Relaxed point defects in In4AsP3 (P63mc)

Each is one defect in a periodic cell, named by the atoms that it adds and removes. Nearby atoms may have rearranged, and its site needn't be the most stable one. Unless it was free, the lattice is the bulk crystal's, which may come from another functional.

One interstitial H atom (As6HIn24P18, charge +1), loosely relaxed in r2SCAN+rVV10:
49
Lattice="8.3744 0 -6.88 -4.1872 7.2525 -6.88 4.1872 7.2525 6.88" pbc="T T T"
In 2.122 6.039 -10.304
In 6.217 6.078 -10.265
In 4.181 9.61 -10.306
P 4.224 9.689 -7.759
P 2.126 6.076 -7.739
P 6.296 6.07 -7.725
In 2.147 8.489 -6.965
In 6.35 1.203 -6.868
In 4.207 4.886 -6.898
In 6.252 8.456 -6.85
P 2.052 8.748 -4.403
P 6.308 1.166 -4.316
As -0.065 4.791 -4.325
P 4.257 4.785 -4.336
As 8.36 4.818 -4.291
P -2.113 8.447 -4.316
P 6.268 8.432 -4.299
As 4.174 12.07 -4.305
P 8.375 12.092 -4.297
H 1.755 7.446 -4.007
In 4.212 2.344 -3.526
In 8.359 9.664 -3.504
In -0.118 9.769 -3.475
In 6.251 6.059 -3.381
In 10.467 6.077 -3.414
In 4.247 9.626 -3.375
In 2.153 5.479 -3.226
P 0.021 2.424 -0.876
As 4.182 2.457 -0.9
P 10.504 6.071 -0.863
As -0.002 9.697 -0.861
As 8.396 9.676 -0.875
P 2.121 6.048 -0.798
P 6.302 6.062 -0.842
P 4.228 9.674 -0.843
P 2.114 13.319 -0.849
In 8.417 4.855 -0.059
In 4.225 12.111 -0.081
In 2.078 1.207 0.008
In 0 4.832 -0.028
In 6.282 8.446 0.036
In 2.147 8.49 -0.013
In 0.028 12.161 0.03
In 4.237 4.893 0.056
P 2.061 8.442 2.542
P 4.159 4.907 2.593
P 6.262 8.444 2.584
In 6.241 6.059 3.482
In 4.142 9.562 3.451

One interstitial H atom (As6HIn24P18, charge -1), relaxed in r2SCAN+rVV10:
49
Lattice="8.3744 0 -6.88 -4.1872 7.2525 -6.88 4.1872 7.2525 6.88" pbc="T T T"
In 2.267 6.139 -10.267
In 5.956 6.204 -10.228
In 4.18 9.337 -10.242
H 4.235 7.261 -9.579
P 2.091 6.046 -7.722
P 6.328 6.043 -7.707
P 4.223 9.71 -7.721
In -0.007 4.851 -6.893
In 4.211 4.918 -6.87
In 2.189 8.444 -6.876
In 6.259 8.444 -6.87
P 6.212 1.21 -4.407
P -2.034 8.494 -4.415
P 8.331 12.006 -4.408
As 8.35 4.675 -4.281
As -0.168 4.897 -4.27
P 4.139 4.852 -4.315
P 2.122 8.445 -4.319
P 6.253 8.417 -4.314
As 4.253 12.129 -4.297
In 4.149 2.42 -3.561
In 8.358 9.618 -3.553
In 0.03 9.679 -3.564
In 2.043 6.033 -3.453
In 6.253 6.01 -3.464
In 4.188 9.652 -3.449
P 0.034 2.422 -0.927
As 4.244 2.426 -0.93
P 2.12 6.049 -0.884
P 6.308 6.076 -0.896
P 10.493 6.067 -0.928
As 0.009 9.668 -0.93
P 4.201 9.69 -0.884
As 8.394 9.71 -0.923
P 2.103 13.308 -0.922
In 2.099 1.203 -0.072
In 10.534 8.46 -0.066
In 0.014 12.138 -0.062
In 0.045 4.819 -0.023
In 4.228 4.891 -0.032
In 8.408 4.879 -0.043
In 2.148 8.448 -0.024
In 6.27 8.47 -0.024
P 4.194 4.854 2.526
P 2.084 8.41 2.533
P 6.232 8.464 2.535
In 2.077 6.005 3.391
In 6.258 6.056 3.404
In 4.146 9.659 3.394

One interstitial H atom (As12HIn48P36, atomic moments summing to 0.5 μB), relaxed in r2SCAN+rVV10:
97
Lattice="0 0 13.7599 12.5617 7.2525 0 0 14.505 0" pbc="T T T"
In 2.042 1.18 0.024
In 4.19 4.876 0.025
In 2.135 8.444 0.023
In 6.262 8.444 0.022
In 10.578 8.398 0.045
In 8.383 12.118 0.023
In 0 12.178 0.034
In 6.322 15.687 0.024
In 10.442 15.699 0.023
H 12.403 7.272 0.964
P 2.087 1.204 2.585
P 4.188 4.844 2.582
P 2.103 8.451 2.58
P 6.264 8.452 2.58
P 10.466 8.457 2.606
As 4.188 12.083 2.576
P 8.373 12.097 2.58
As 12.56 12.086 2.576
P 6.292 15.704 2.581
P 10.455 15.701 2.58
As 8.372 19.337 2.575
P 12.558 19.34 2.592
In 8.355 9.675 3.388
In 4.194 16.922 3.382
In 12.56 16.907 3.385
In 0.003 2.372 3.468
In 2.135 6.063 3.466
In 6.244 6.064 3.466
In 4.184 9.623 3.469
In 2.056 13.316 3.462
In 6.321 13.316 3.467
In 10.429 13.314 3.468
In 8.375 16.875 3.465
In 10.506 20.566 3.473
P 0.008 2.409 6.023
P 6.275 6.048 6.022
P 2.109 6.054 6.023
As 0.005 9.668 6.017
P 4.195 9.659 6.025
As 8.378 9.671 6.02
P 2.091 13.303 6.018
P 6.298 13.3 6.025
P 10.464 13.304 6.024
As 4.195 16.924 6.014
P 8.377 16.91 6.021
P 10.481 20.551 6.026
In 0.004 4.84 6.821
In 8.372 4.832 6.821
In 4.191 12.087 6.821
In 4.187 4.878 6.906
In 2.134 8.443 6.908
In 6.245 8.437 6.912
In 10.508 8.441 6.901
In 0.005 12.129 6.902
In 8.38 12.131 6.911
In 2.06 15.692 6.902
In 6.319 15.691 6.906
In 10.43 15.693 6.909
As 0 4.839 9.45
P 4.188 4.841 9.462
P 2.103 8.454 9.464
P 6.275 8.454 9.468
P 10.477 8.456 9.456
P 0.006 12.09 9.458
As 4.192 12.081 9.451
P 8.377 12.089 9.466
P 2.089 15.705 9.458
P 6.291 15.703 9.462
P 10.46 15.706 9.465
As 8.366 19.333 9.45
In 0.004 2.375 10.327
In 2.135 6.064 10.345
In 6.243 6.062 10.347
In 4.19 9.623 10.347
In 0.003 9.666 10.277
In 8.381 9.664 10.285
In 2.061 13.313 10.336
In 6.323 13.313 10.345
In 10.432 13.316 10.347
In 4.191 16.918 10.27
In 8.375 16.875 10.346
In 10.508 20.565 10.316
P 0.019 2.437 12.881
P 2.113 6.053 12.901
P 6.272 6.052 12.902
As 0.013 9.692 12.907
P 4.201 9.656 12.902
As 8.422 9.651 12.916
P 2.109 13.298 12.89
P 6.303 13.297 12.902
P 10.462 13.308 12.902
As 4.193 16.918 12.901
P 8.38 16.906 12.901
P 10.457 20.53 12.87
In 0.002 4.855 13.705
In 4.201 12.08 13.704
In 8.359 19.329 13.704
